Relaxed point defects in NaBiSiO5 (C2/c)

Each is one defect in a periodic cell, named by the atoms that it adds and removes. Nearby atoms may have rearranged, and its site needn't be the most stable one. Unless it was free, the lattice is the bulk crystal's, which may come from another functional.

One O vacancy (Bi10Na10O49Si10, charge +2), loosely relaxed in r2SCAN:
79
Lattice="6.583 4.4402 -6.7243 7.1253 4.4402 6.6827 10.2813 -4.4402 -0.0312" pbc="T T T"
O 13.766 1.841 -5.883
Na 16.22 1.372 -5.387
Si 12.606 2.665 -5.072
O 9.195 3.577 -5.084
O 11.421 1.716 -4.487
O 18.331 1.892 -4.336
O 6.477 3.814 -4.008
O 13.391 3.262 -3.704
Bi 11.773 -0.071 -3.444
Bi 8.405 4.453 -3.404
O 7.032 0.628 -2.798
O 13.72 0.683 -2.827
O 10.342 5.008 -2.745
O 12.21 -1.906 -2.501
Si 13.966 2.233 -2.463
O 8.777 2.645 -2.376
O 15.542 2.68 -2.442
Na 14.677 -1.33 -2.205
O 17.695 0.838 -1.771
O 11.027 0.877 -1.777
O 14.426 5.328 -1.824
Si 11.093 -2.833 -1.723
O 4.322 0.903 -1.652
Si 7.686 1.634 -1.698
Si 11.048 6.08 -1.733
Na 7.64 -1.379 -1.491
Na 17.795 3.035 -1.445
Na 10.823 3.099 -1.315
O 20.172 2.574 -1.076
O 13.208 2.652 -1.084
O 9.971 -1.897 -0.958
O 6.525 2.565 -0.964
O 1.528 0.643 -0.588
O 8.394 0.674 -0.583
O 18.641 5.063 -0.595
O 11.77 5.164 -0.586
Bi 10.332 -0.008 -0.06
Bi 13.69 4.441 -0.073
Bi 20.575 4.381 -0.081
Bi 3.485 0.039 0.012
Bi 7.106 4.332 0.033
O 22.531 3.74 0.43
O 15.636 3.779 0.452
O 12.238 -0.61 0.589
O 9.015 3.872 0.6
O 5.44 -0.532 0.799
O 17.438 1.844 0.809
O 10.692 1.842 0.931
O 14.083 6.298 0.857
O 3.78 1.852 1.026
O 5.929 3.611 1.522
Na 16.349 5.806 1.494
O 9.406 -0.839 1.614
Si 16.284 2.763 1.564
O 19.829 3.513 1.621
O 12.92 3.566 1.622
Si 12.938 7.22 1.596
Si 12.917 -1.634 1.674
Si 9.615 2.797 1.699
Na 5.953 1.412 1.946
Na 12.818 1.366 1.902
Na 9.496 5.796 1.976
O 15.16 1.802 2.255
O 8.382 1.906 2.332
O 11.832 6.302 2.401
O 16.981 3.727 2.679
O 13.614 -0.646 2.773
O 10.275 3.736 2.846
Bi 15.552 0.005 3.297
Bi 8.916 0.13 3.342
Bi 12.224 4.438 3.345
O 17.519 0.592 3.868
O 10.815 0.689 3.886
O 5.596 2.527 4.177
O 12.588 2.603 4.339
O 14.804 0.862 4.99
Si 11.443 1.675 5.052
Na 7.797 3.074 5.284
O 10.291 2.582 5.781

One O vacancy (Bi10Na10O49Si10, charge +1, atomic moments summing to 0.9 μB), loosely relaxed in r2SCAN:
79
Lattice="6.583 4.4402 -6.7243 7.1253 4.4402 6.6827 10.2813 -4.4402 -0.0312" pbc="T T T"
O 13.771 1.835 -5.878
Na 16.236 1.372 -5.394
Si 12.607 2.661 -5.079
O 9.22 3.58 -5.09
O 11.42 1.714 -4.496
O 18.345 1.869 -4.45
O 6.478 3.812 -4.018
O 13.389 3.261 -3.708
Bi 11.77 -0.061 -3.431
Bi 8.427 4.473 -3.425
O 7.041 0.575 -2.858
O 13.734 0.69 -2.839
O 10.386 5.017 -2.763
O 12.217 -1.901 -2.496
Si 13.96 2.239 -2.467
O 8.78 2.595 -2.473
O 15.54 2.689 -2.451
Na 14.726 -1.338 -2.203
O 11.073 0.891 -1.757
O 17.819 0.896 -1.842
Si 7.685 1.609 -1.757
O 14.452 5.33 -1.818
Si 11.104 -2.833 -1.718
O 4.288 0.889 -1.684
Si 11.046 6.068 -1.701
Na 7.664 -1.385 -1.548
Na 17.744 3.04 -1.332
Na 10.782 3.101 -1.314
O 13.215 2.661 -1.092
O 6.519 2.482 -1.031
O 20.163 2.555 -1.038
O 9.988 -1.897 -0.945
O 8.415 0.64 -0.651
O 1.541 0.638 -0.591
O 11.753 5.13 -0.559
O 18.644 5.072 -0.581
Bi 10.336 -0.003 -0.061
Bi 13.69 4.44 -0.076
Bi 20.575 4.377 -0.083
Bi 3.496 0.048 0.015
Bi 6.985 4.349 -0.003
O 22.529 3.751 0.433
O 15.627 3.814 0.502
O 12.266 -0.579 0.557
O 8.944 3.842 0.562
O 5.451 -0.535 0.789
O 14.068 6.305 0.849
O 10.675 1.844 0.932
O 17.469 1.942 0.859
O 3.812 1.885 0.98
Si 12.931 -1.622 1.641
O 9.416 -0.841 1.613
Si 16.296 2.789 1.61
O 19.845 3.524 1.64
O 12.9 3.551 1.603
Na 16.285 5.819 1.625
Si 12.93 7.226 1.599
Si 9.575 2.812 1.661
O 5.992 3.529 1.679
Na 12.818 1.364 1.907
Na 9.42 5.791 1.927
Na 5.927 1.364 2.045
O 15.169 1.816 2.286
O 8.375 1.89 2.33
O 11.821 6.3 2.385
O 16.951 3.773 2.748
O 13.596 -0.653 2.772
O 10.256 3.74 2.813
Bi 15.551 -0.011 3.316
Bi 8.943 0.145 3.333
Bi 12.207 4.428 3.322
O 17.517 0.604 3.891
O 10.827 0.683 3.902
O 5.601 2.54 4.278
O 12.584 2.607 4.339
O 14.787 0.862 4.99
Si 11.447 1.68 5.06
Na 7.771 3.081 5.298
O 10.296 2.592 5.778

One Na vacancy (Bi10Na9O50Si10, charge -1), loosely relaxed in r2SCAN:
79
Lattice="6.583 4.4402 -6.7243 7.1253 4.4402 6.6827 10.2813 -4.4402 -0.0312" pbc="T T T"
O 13.74 1.927 -5.872
Si 12.635 2.811 -5.064
O 9.185 3.588 -5.072
O 11.51 1.872 -4.32
O 18.406 1.931 -4.28
O 13.344 3.794 -3.964
O 6.46 3.71 -3.877
Bi 11.861 0.007 -3.373
Bi 15.31 4.39 -3.416
Bi 8.364 4.475 -3.409
O 6.952 0.621 -2.774
O 13.791 0.644 -2.775
O 10.331 5.069 -2.784
O 12.225 -1.883 -2.474
O 8.757 2.598 -2.442
O 15.635 2.609 -2.339
Na 14.53 -1.371 -1.771
Na 17.973 3.071 -1.773
Si 11.077 -2.801 -1.733
O 4.223 0.871 -1.693
O 11.05 0.857 -1.693
O 17.924 0.874 -1.713
Si 7.645 1.645 -1.699
Si 14.495 1.637 -1.687
Na 11.018 3.065 -1.701
O 14.498 5.297 -1.749
Si 11.05 6.081 -1.718
Na 7.615 -1.371 -1.624
O 9.933 -1.832 -1.086
O 20.228 2.599 -1
O 6.507 2.563 -0.946
O 13.345 2.551 -0.943
O 18.651 5.064 -0.653
O 1.493 0.639 -0.614
O 8.34 0.647 -0.601
O 15.181 0.612 -0.606
O 11.761 5.065 -0.642
Bi 13.71 4.445 -0.061
Bi 3.422 0.006 -0.017
Bi 10.265 -0.046 -0.008
Bi 6.858 4.437 -0.018
Bi 20.619 4.469 -0.032
O 22.527 3.715 0.431
O 12.228 -0.647 0.527
O 15.651 3.822 0.544
O 5.347 -0.592 0.604
O 8.801 3.793 0.565
O 10.626 1.842 0.915
O 3.774 1.871 0.933
O 17.49 1.871 0.89
O 14.065 6.298 0.908
Si 12.931 -1.625 1.637
O 9.492 -0.974 1.647
Na 12.941 1.379 1.562
Si 16.357 2.812 1.617
O 12.926 3.576 1.63
O 19.803 3.59 1.637
Na 9.516 5.818 1.611
Si 12.919 7.246 1.629
Na 6.067 1.372 1.705
Si 9.496 2.78 1.65
O 6.087 3.567 1.666
Na 16.327 5.824 1.661
O 11.777 6.287 2.342
O 8.369 1.84 2.385
O 15.229 1.873 2.352
O 13.634 -0.58 2.682
O 10.191 3.795 2.732
O 17.054 3.822 2.697
Bi 15.563 0.006 3.301
Bi 12.133 4.434 3.313
O 10.657 0.633 3.903
O 17.517 0.613 3.869
O 5.602 2.555 4.242
O 12.479 2.576 4.263
O 14.768 0.876 4.97
Si 11.353 1.63 5
Na 7.889 3.058 5.034
O 10.217 2.567 5.736

One Si vacancy (Bi10Na10O50Si9, charge -4), loosely relaxed in r2SCAN:
79
Lattice="6.583 4.4402 -6.7243 7.1253 4.4402 6.6827 10.2813 -4.4402 -0.0312" pbc="T T T"
O 13.742 1.88 -5.807
O 9.187 3.591 -5.059
Si 12.627 2.821 -5.04
Na 9.092 1.379 -4.773
Na 15.596 1.367 -4.273
O 11.484 1.892 -4.342
O 18.444 1.888 -4.341
O 13.38 3.867 -4.062
O 6.495 3.763 -3.935
Bi 11.968 -0.011 -3.412
Bi 8.432 4.474 -3.36
Bi 15.355 4.432 -3.344
O 13.875 0.388 -3.133
O 6.984 0.686 -2.907
O 10.378 5.012 -2.708
O 12.199 -2 -2.58
O 15.868 2.745 -2.476
O 8.782 2.562 -2.448
Na 14.545 -1.281 -1.822
Si 11.096 -2.834 -1.732
O 11.088 0.82 -1.712
O 17.883 0.826 -1.723
O 4.227 0.902 -1.715
Si 7.66 1.597 -1.733
O 14.505 5.437 -1.726
Si 10.998 6.096 -1.647
Na 10.945 3.042 -1.436
Na 17.755 3.038 -1.314
O 9.952 -1.873 -1.094
O 20.111 2.65 -1.116
O 13.145 2.715 -0.97
O 6.552 2.447 -0.91
O 8.339 0.522 -0.718
O 18.584 5.125 -0.687
O 1.515 0.686 -0.535
O 11.66 5.231 -0.453
O 15.129 0.328 -0.342
Bi 10.29 -0.058 -0.054
Bi 13.676 4.408 -0.123
Bi 20.524 4.472 -0.08
Bi 17.031 -0.054 -0.019
Bi 3.45 0.02 -0.016
O 12.262 -0.736 0.438
O 8.752 3.807 0.539
O 22.472 3.832 0.542
O 5.357 -0.625 0.566
O 15.663 3.878 0.641
Na 13.415 1.322 0.81
O 10.599 1.913 0.755
O 17.466 1.869 0.891
O 13.995 6.311 0.875
O 3.848 1.842 0.977
Na 6.298 1.326 1.351
O 19.514 3.539 1.399
Si 12.963 -1.635 1.598
O 9.548 -0.908 1.606
Si 9.495 2.779 1.597
Si 12.885 7.246 1.639
Si 16.392 2.836 1.653
O 12.953 3.538 1.678
Na 9.426 5.804 1.738
O 6.316 3.474 1.86
O 8.41 1.766 2.271
O 15.295 1.889 2.443
O 11.751 6.334 2.393
O 13.66 -0.551 2.595
O 10.183 3.799 2.679
O 17.09 3.806 2.777
Bi 15.576 -0.048 3.316
Bi 12.135 4.433 3.286
O 10.694 0.89 3.773
O 17.508 0.499 3.99
O 5.566 2.579 4.375
O 12.545 2.714 4.424
Na 14.948 3.052 4.629
O 14.751 0.872 4.963
Si 11.358 1.728 4.97
Na 7.692 3.103 5.434
O 10.191 2.634 5.715

One Si vacancy (Bi10Na10O50Si9, charge -3, atomic moments summing to 0.8 μB), loosely relaxed in r2SCAN:
79
Lattice="6.583 4.4402 -6.7243 7.1253 4.4402 6.6827 10.2813 -4.4402 -0.0312" pbc="T T T"
O 13.741 1.86 -5.765
O 9.193 3.591 -5.063
Si 12.614 2.821 -5.049
Na 9.145 1.392 -4.726
O 11.496 1.923 -4.272
O 18.421 1.892 -4.332
Na 15.553 1.367 -4.199
O 13.333 3.922 -4.089
O 6.475 3.772 -3.918
Bi 11.983 -0.016 -3.388
Bi 8.424 4.47 -3.367
O 13.885 0.363 -3.075
O 6.984 0.649 -2.899
O 10.365 5.018 -2.731
O 12.196 -1.998 -2.55
O 8.781 2.549 -2.463
O 15.521 2.801 -2.271
Na 14.539 -1.315 -1.756
O 17.812 0.86 -1.765
Si 11.085 -2.824 -1.71
O 11.128 0.808 -1.669
O 4.241 0.865 -1.739
Si 7.665 1.585 -1.735
Na 11.123 3.02 -1.708
O 14.494 5.541 -1.741
Si 11.016 6.069 -1.656
Na 17.681 3.067 -1.27
O 13.501 2.753 -1.168
O 9.944 -1.871 -1.041
O 20.141 2.587 -1.041
O 6.57 2.445 -0.907
O 8.349 0.512 -0.713
O 18.605 5.132 -0.668
O 11.74 5.116 -0.552
O 1.506 0.686 -0.523
O 15.137 0.332 -0.336
Bi 13.771 4.476 -0.121
Bi 20.534 4.454 -0.072
Bi 10.281 -0.06 -0.017
Bi 3.44 0.003 -0.036
Bi 17.038 -0.041 -0.019
O 5.348 -0.668 0.52
O 12.241 -0.72 0.469
O 22.487 3.81 0.528
O 8.777 3.852 0.5
O 10.629 1.914 0.743
O 15.714 3.922 0.658
Na 13.434 1.32 0.777
O 17.466 1.886 0.893
O 14.032 6.342 0.901
O 3.824 1.84 0.951
Na 6.242 1.352 1.294
O 19.527 3.544 1.423
Si 9.511 2.81 1.538
Si 12.952 -1.643 1.608
O 12.972 3.534 1.584
O 9.516 -0.904 1.686
Si 16.403 2.843 1.676
Si 12.889 7.253 1.653
Na 9.376 5.815 1.818
O 6.33 3.488 1.858
O 8.407 1.81 2.204
O 15.281 1.906 2.436
O 11.76 6.294 2.354
O 13.656 -0.564 2.604
O 10.204 3.789 2.65
O 17.1 3.796 2.815
Bi 15.569 -0.042 3.296
Bi 12.148 4.404 3.252
Bi 8.681 0.074 3.36
O 10.652 0.724 3.86
O 17.486 0.53 4
O 12.511 2.631 4.305
O 5.554 2.584 4.367
Na 14.935 3.033 4.659
O 14.746 0.856 4.965
Si 11.342 1.685 4.964
Na 7.589 3.178 5.502
O 10.19 2.62 5.684

One interstitial O atom (Bi10Na10O51Si10, charge -2), loosely relaxed in r2SCAN:
81
Lattice="6.583 4.4402 -6.7243 7.1253 4.4402 6.6827 10.2813 -4.4402 -0.0312" pbc="T T T"
O 13.765 1.842 -5.702
Na 16.123 1.369 -5.222
O 9.202 3.585 -5.07
Si 12.561 2.753 -5.032
Na 9.085 1.369 -4.885
O 11.399 1.759 -4.406
O 18.363 1.881 -4.45
O 6.461 3.893 -3.971
O 13.101 3.662 -3.823
Bi 11.856 -0.039 -3.4
Bi 8.408 4.505 -3.402
O 6.974 0.733 -2.944
O 10.358 5.141 -2.85
O 13.776 0.56 -2.753
O 12.231 -1.961 -2.563
O 8.803 2.615 -2.508
O 15.618 2.479 -2.427
Na 11.329 3.102 -2.099
Si 11.085 -2.841 -1.777
Si 7.671 1.662 -1.791
O 4.247 0.878 -1.69
O 11.088 0.901 -1.744
O 17.916 0.91 -1.741
Si 14.5 1.587 -1.688
Si 11.016 6.082 -1.678
Na 14.452 -1.388 -1.648
O 14.437 5.28 -1.641
Na 17.725 3.12 -1.456
O 9.982 -1.857 -1.115
O 6.54 2.589 -1.06
O 20.179 2.621 -1.019
O 13.382 2.479 -0.88
O 8.372 0.563 -0.83
O 1.489 0.627 -0.621
O 15.185 0.562 -0.587
O 11.685 5.047 -0.62
O 18.648 5.169 -0.582
Bi 10.283 0.007 -0.071
Bi 20.561 4.484 -0.074
Bi 3.439 -0.033 -0.041
Bi 6.87 4.405 -0.038
Bi 13.685 4.445 -0.032
O 12.29 -0.647 0.42
O 22.507 3.816 0.484
O 8.855 3.979 0.503
O 5.347 -0.668 0.575
O 15.675 3.82 0.562
O 3.777 1.846 0.899
O 10.617 1.889 0.913
O 17.461 1.863 0.868
O 14.024 6.352 0.939
Na 12.97 1.371 1.411
O 9.581 -0.94 1.502
O 8.068 1.668 1.492
Si 12.926 -1.625 1.561
Si 16.344 2.793 1.621
Si 9.464 2.868 1.563
O 6.031 3.527 1.631
O 19.761 3.565 1.581
O 13.015 3.556 1.673
Si 12.905 7.285 1.656
Na 9.43 5.843 1.763
Na 5.824 1.299 1.994
O 15.213 1.86 2.364
O 11.773 6.378 2.409
O 10.295 3.925 2.571
O 13.62 -0.622 2.652
O 8.402 2.437 2.809
O 17.024 3.742 2.769
Bi 8.701 -0.043 3.286
Bi 15.553 -0.026 3.28
Bi 12.148 4.474 3.286
O 17.511 0.564 3.849
O 10.781 0.615 3.915
O 5.585 2.558 4.298
O 12.537 2.657 4.298
Na 14.939 3.087 4.608
O 14.787 0.887 4.959
Si 11.401 1.659 4.955
Na 7.787 3.022 5.223
O 10.213 2.59 5.644

One interstitial O atom (Bi10Na10O51Si10, charge -1, atomic moments summing to 0.9 μB), loosely relaxed in r2SCAN:
81
Lattice="6.583 4.4402 -6.7243 7.1253 4.4402 6.6827 10.2813 -4.4402 -0.0312" pbc="T T T"
O 13.786 1.856 -5.739
Na 16.115 1.391 -5.195
O 9.201 3.579 -5.079
Si 12.629 2.793 -5.047
O 18.362 1.881 -4.429
O 11.484 1.854 -4.321
O 6.459 3.855 -3.98
O 13.256 3.756 -3.889
Bi 11.862 -0.012 -3.39
Bi 8.405 4.49 -3.412
Bi 15.316 4.345 -3.341
O 6.935 0.714 -2.959
O 10.353 5.132 -2.854
O 13.806 0.57 -2.77
O 12.205 -1.915 -2.514
O 8.789 2.601 -2.521
O 15.654 2.462 -2.393
Na 11.253 3.092 -2.071
O 17.9 0.897 -1.753
Si 7.648 1.645 -1.817
Si 11.073 -2.819 -1.734
Na 14.488 -1.399 -1.693
O 4.238 0.869 -1.704
O 11.099 0.904 -1.734
Si 14.5 1.569 -1.673
O 14.472 5.308 -1.668
Si 11.026 6.087 -1.701
Na 17.785 3.081 -1.378
O 6.54 2.582 -1.054
O 9.954 -1.873 -1.023
O 20.194 2.609 -1.009
O 8.357 0.536 -0.87
O 13.377 2.513 -0.939
O 11.716 5.04 -0.657
O 1.492 0.642 -0.595
O 15.176 0.563 -0.564
O 18.642 5.157 -0.572
Bi 10.254 0.031 -0.07
Bi 20.566 4.478 -0.072
Bi 3.439 -0.012 -0.033
Bi 6.88 4.407 -0.034
Bi 13.679 4.436 -0.045
O 12.238 -0.64 0.461
O 15.659 3.825 0.541
O 22.508 3.822 0.475
O 8.866 4.014 0.529
O 5.362 -0.626 0.599
O 3.774 1.871 0.887
O 10.649 1.903 0.896
O 17.459 1.878 0.856
O 14.017 6.343 0.886
O 8.104 1.674 1.311
Na 12.986 1.362 1.411
Si 9.46 2.844 1.537
Si 12.917 -1.621 1.572
O 9.509 -0.871 1.591
Si 16.345 2.806 1.612
O 12.959 3.544 1.639
O 19.756 3.584 1.594
Si 12.894 7.267 1.635
O 6.098 3.548 1.665
Na 16.25 5.814 1.753
Na 9.404 5.856 1.832
Na 5.859 1.338 1.91
O 15.22 1.874 2.362
O 11.759 6.337 2.358
O 13.622 -0.604 2.648
O 10.216 3.86 2.637
O 8.425 2.134 2.73
O 17.027 3.786 2.737
Bi 15.552 -0.01 3.285
Bi 12.105 4.444 3.277
O 17.5 0.589 3.884
O 10.724 0.566 3.971
O 12.489 2.599 4.244
O 5.592 2.574 4.29
Na 14.936 3.077 4.579
O 14.762 0.894 4.956
Si 11.373 1.651 4.988
Na 7.754 3.063 5.29
O 10.207 2.59 5.682

One interstitial Na atom (Bi10Na11O50Si10, charge +1), loosely relaxed in r2SCAN:
81
Lattice="6.583 4.4402 -6.7243 7.1253 4.4402 6.6827 10.2813 -4.4402 -0.0312" pbc="T T T"
O 13.796 1.911 -5.801
Na 16.144 1.402 -5.278
Si 12.646 2.815 -5.064
O 9.239 3.636 -5.058
Na 9.2 1.419 -4.991
O 11.508 1.884 -4.352
O 18.329 1.91 -4.383
O 6.455 3.834 -3.979
O 13.36 3.869 -4.021
Bi 11.852 0.026 -3.397
Bi 15.317 4.441 -3.378
Bi 8.384 4.5 -3.398
O 6.968 0.683 -2.953
O 13.79 0.688 -2.839
O 10.309 5.089 -2.667
O 8.81 2.604 -2.556
O 12.2 -1.867 -2.493
O 15.62 2.604 -2.395
Na 14.644 -1.348 -2.088
Si 7.686 1.656 -1.864
O 14.408 5.328 -1.756
Si 11.074 -2.794 -1.746
O 4.28 0.905 -1.69
O 11.074 0.902 -1.724
O 17.872 0.879 -1.73
Si 14.475 1.644 -1.709
Si 10.983 6.104 -1.566
Na 10.886 3.089 -1.423
Na 17.777 3.084 -1.407
O 6.565 2.558 -1.056
O 9.934 -1.866 -1.008
O 13.349 2.564 -0.937
O 20.135 2.596 -0.888
O 8.365 0.619 -0.784
O 15.156 0.592 -0.64
O 1.475 0.678 -0.581
O 18.607 5.144 -0.601
O 11.72 5.107 -0.503
Bi 3.413 0.029 -0.052
Bi 10.293 -0.002 -0.064
Bi 20.549 4.507 -0.055
Bi 6.819 4.415 -0.026
Bi 13.706 4.449 -0.034
O 12.224 -0.627 0.507
O 8.78 3.768 0.504
O 15.67 3.822 0.52
O 22.501 3.81 0.462
O 5.353 -0.552 0.634
Na 6.856 1.167 0.741
O 10.635 1.892 0.85
O 17.468 1.858 0.866
O 14.049 6.349 0.856
O 3.759 1.848 0.975
Na 13.025 1.373 1.437
Si 12.901 -1.617 1.612
O 9.43 -0.835 1.599
Si 9.509 2.809 1.624
Si 16.351 2.808 1.614
O 12.941 3.56 1.639
O 19.775 3.608 1.619
Na 9.512 5.842 1.551
Si 12.904 7.261 1.608
O 6.081 3.435 1.662
O 8.392 1.834 2.328
O 15.226 1.856 2.344
O 11.778 6.336 2.368
Na 5.285 1.179 2.563
O 13.625 -0.619 2.688
O 10.182 3.842 2.69
O 17.024 3.797 2.73
Bi 15.558 -0.017 3.29
Bi 12.119 4.449 3.285
O 10.656 0.631 3.931
O 17.497 0.593 3.891
O 12.473 2.615 4.273
O 5.523 2.575 4.362
Na 14.936 3.072 4.601
O 14.743 0.882 4.951
Si 11.34 1.672 4.997
Na 7.749 3.079 5.293
O 10.181 2.604 5.705

One interstitial Si atom (Bi10Na10O50Si11, charge +4), loosely relaxed in r2SCAN:
81
Lattice="6.583 4.4402 -6.7243 7.1253 4.4402 6.6827 10.2813 -4.4402 -0.0312" pbc="T T T"
O 13.81 1.838 -5.846
Na 16.034 1.383 -5.069
Si 12.68 2.775 -5.072
O 9.302 3.55 -5.064
O 11.523 1.834 -4.391
O 18.483 2.012 -4.296
O 6.503 3.835 -4.061
O 13.367 3.766 -3.977
Bi 8.448 4.473 -3.481
Bi 11.802 0.001 -3.397
Bi 15.271 4.445 -3.386
O 13.747 0.628 -2.778
O 7.007 0.678 -2.765
O 10.35 5.018 -2.767
O 12.216 -1.871 -2.482
O 15.548 2.566 -2.376
Na 14.68 -1.373 -2.176
O 8.69 2.782 -2.191
O 17.72 0.919 -1.922
O 10.828 0.852 -1.819
O 4.244 0.896 -1.72
Si 14.342 1.695 -1.725
Na 11.022 3.049 -1.679
Na 17.827 3.09 -1.675
O 14.42 5.312 -1.736
Si 11.022 6.024 -1.69
Si 11.184 -2.723 -1.555
Si 7.64 1.655 -1.644
Na 7.416 -1.364 -1.28
O 20.193 2.638 -1.153
O 9.848 -1.935 -1.034
O 13.214 2.582 -0.975
O 6.468 2.563 -0.832
O 11.717 5.097 -0.552
O 18.577 5.051 -0.559
O 8.261 0.677 -0.491
O 14.979 0.659 -0.472
O 1.571 0.728 -0.418
Bi 7.278 4.372 -0.153
Bi 10.188 -0.023 -0.073
Bi 3.548 -0.005 -0.012
Bi 13.656 4.412 -0.034
Bi 20.507 4.383 -0.011
O 12.086 -0.931 0.145
O 15.664 3.746 0.348
O 22.508 3.754 0.382
O 5.471 -0.644 0.525
O 17.554 1.83 0.741
O 9.035 3.937 0.72
O 10.646 1.806 0.89
O 3.847 1.86 0.92
O 14.069 6.29 0.851
Si 14.867 0.39 1.102
Si 12.848 -1.688 1.353
Si 16.42 2.817 1.427
Na 16.45 5.788 1.353
O 16.164 -0.586 1.52
Na 6.133 1.425 1.593
Si 12.929 7.229 1.569
O 9.59 -0.864 1.705
Si 9.594 2.736 1.725
O 13.049 3.486 1.704
O 19.794 3.498 1.674
O 13.665 -0.298 1.951
O 15.262 1.701 2.032
Na 9.464 5.775 2.163
O 8.352 1.883 2.349
Na 12.295 1.429 2.372
O 11.831 6.314 2.381
O 17.03 3.718 2.603
O 10.325 3.65 2.851
Bi 12.234 4.447 3.32
Bi 15.875 -0.044 3.704
O 10.653 0.672 3.934
O 17.788 0.518 4.012
O 5.667 2.422 4.226
O 12.468 2.596 4.382
O 14.492 0.854 4.842
Si 11.32 1.644 5.079
Na 7.976 3.013 5.499
O 10.196 2.551 5.844

One interstitial Si atom (Bi10Na10O50Si11, charge +3, atomic moments summing to 0.9 μB), loosely relaxed in r2SCAN:
81
Lattice="6.583 4.4402 -6.7243 7.1253 4.4402 6.6827 10.2813 -4.4402 -0.0312" pbc="T T T"
O 13.795 1.834 -5.773
O 9.323 3.553 -5.07
Na 16.006 1.374 -5.032
Si 12.669 2.784 -5.036
O 11.503 1.847 -4.362
O 18.522 2.024 -4.281
O 6.519 3.833 -4.052
O 13.347 3.796 -3.952
Bi 8.472 4.468 -3.487
Bi 11.785 -0.004 -3.394
O 7.018 0.628 -2.786
O 13.736 0.642 -2.813
O 10.354 4.991 -2.721
O 12.226 -1.858 -2.469
O 15.544 2.565 -2.403
O 12.265 6.811 -2.416
O 8.721 2.729 -2.272
Na 14.671 -1.369 -2.176
O 17.73 0.911 -1.938
O 10.842 0.848 -1.807
Si 14.331 1.699 -1.751
O 4.239 0.893 -1.729
Si 7.653 1.639 -1.693
Na 17.832 3.083 -1.667
O 14.453 5.327 -1.727
Si 11.199 -2.737 -1.551
Na 10.994 3.035 -1.62
Si 11.033 6.005 -1.645
Na 7.393 -1.361 -1.231
O 20.194 2.613 -1.11
O 9.86 -1.935 -1.035
O 13.214 2.601 -1.003
O 6.488 2.561 -0.924
O 8.271 0.679 -0.518
O 14.958 0.663 -0.527
O 11.701 5.058 -0.496
O 18.542 5.054 -0.534
O 1.595 0.769 -0.361
Bi 7.249 4.364 -0.17
Bi 10.189 -0.041 -0.078
Bi 3.557 0 -0.02
Bi 13.662 4.416 -0.04
Bi 20.493 4.391 0.008
O 12.083 -0.935 0.146
O 15.685 3.806 0.315
O 22.499 3.758 0.422
O 5.474 -0.643 0.542
O 17.549 1.857 0.682
O 9.024 3.913 0.672
O 10.648 1.796 0.882
O 3.867 1.86 0.919
O 14.067 6.292 0.859
Si 14.884 0.407 1.064
Si 12.868 -1.681 1.344
Na 16.46 5.796 1.342
O 16.178 -0.582 1.382
Si 16.414 2.83 1.381
Na 6.114 1.449 1.635
Si 12.931 7.232 1.582
O 9.575 -0.867 1.702
Si 9.591 2.738 1.699
O 13.037 3.485 1.695
O 19.787 3.489 1.684
O 13.683 -0.289 1.91
O 15.233 1.751 1.927
Na 9.412 5.762 2.168
O 8.352 1.882 2.33
Na 12.311 1.42 2.368
O 11.837 6.316 2.4
O 17.024 3.718 2.576
O 10.319 3.657 2.82
Bi 8.686 0.016 3.333
Bi 12.226 4.438 3.321
Bi 15.863 -0.056 3.75
O 10.654 0.67 3.93
O 17.829 0.489 4.082
O 12.458 2.587 4.38
O 14.517 0.89 4.99
Si 11.312 1.638 5.087
Na 7.959 3.032 5.518
O 10.186 2.565 5.828

One interstitial Bi atom (Bi11Na10O50Si10, charge +3), loosely relaxed in r2SCAN:
81
Lattice="6.583 4.4402 -6.7243 7.1253 4.4402 6.6827 10.2813 -4.4402 -0.0312" pbc="T T T"
O 13.88 1.878 -5.965
Na 16.231 1.402 -5.444
Si 12.748 2.785 -5.258
O 9.303 3.573 -5.133
O 11.615 1.916 -4.461
O 18.421 1.895 -4.457
O 13.439 3.858 -4.189
O 6.497 3.844 -4.01
Bi 8.442 4.463 -3.5
Bi 11.853 0.067 -3.422
O 13.791 0.733 -2.886
O 10.415 5.011 -2.876
O 6.97 0.657 -2.772
Na 11.923 3.258 -2.617
O 12.217 -1.813 -2.497
O 15.726 2.555 -2.474
O 8.735 2.672 -2.394
Na 14.607 -1.316 -2.068
Si 11.125 6.097 -1.857
Si 11.073 -2.735 -1.76
O 18.094 0.911 -1.78
O 11.052 1.063 -1.764
Si 14.546 1.654 -1.766
Na 18.051 3.107 -1.828
O 14.48 5.296 -1.82
Na 7.653 -1.352 -1.651
O 4.286 0.938 -1.703
Si 7.665 1.659 -1.709
O 20.299 2.612 -1.167
O 9.958 -1.784 -1.022
O 13.438 2.615 -1.037
Na 10.292 3.372 -0.863
O 6.561 2.55 -0.801
O 11.846 5.064 -0.806
O 15.235 0.586 -0.739
O 18.659 5.105 -0.657
O 1.458 0.694 -0.613
O 8.348 0.717 -0.541
Bi 3.383 0.01 -0.129
Bi 10.356 0.075 -0.074
Bi 17.192 0.175 -0.135
Bi 20.594 4.399 -0.094
Bi 13.76 4.467 -0.066
O 5.422 -0.595 0.437
O 22.549 3.761 0.409
O 12.298 -0.578 0.472
O 15.689 3.836 0.459
O 8.777 3.89 0.678
O 3.858 1.873 0.914
O 10.6 1.943 0.939
O 17.523 1.963 0.872
O 14.102 6.327 0.858
Na 16.555 5.834 1.259
Bi 6.212 1.512 1.359
Si 12.976 -1.584 1.572
O 9.568 -0.832 1.598
Si 16.36 2.879 1.6
O 12.851 3.606 1.557
O 19.816 3.589 1.611
O 6.093 3.715 1.587
Si 12.948 7.248 1.583
Si 9.493 2.858 1.74
Na 12.862 1.414 1.788
Na 9.328 5.852 2.031
O 15.228 1.926 2.311
O 8.338 1.876 2.388
O 11.819 6.336 2.361
O 13.66 -0.599 2.677
O 17.043 3.91 2.672
O 10.184 3.807 2.86
Bi 8.837 -0.039 3.328
Bi 15.558 0.096 3.294
Bi 12.174 4.466 3.286
O 10.745 0.666 3.828
O 17.528 0.691 3.82
O 5.651 2.531 4.002
O 12.531 2.607 4.225
O 14.814 0.894 4.983
Si 11.407 1.661 4.954
Na 7.854 3.074 5.015
O 10.229 2.556 5.685
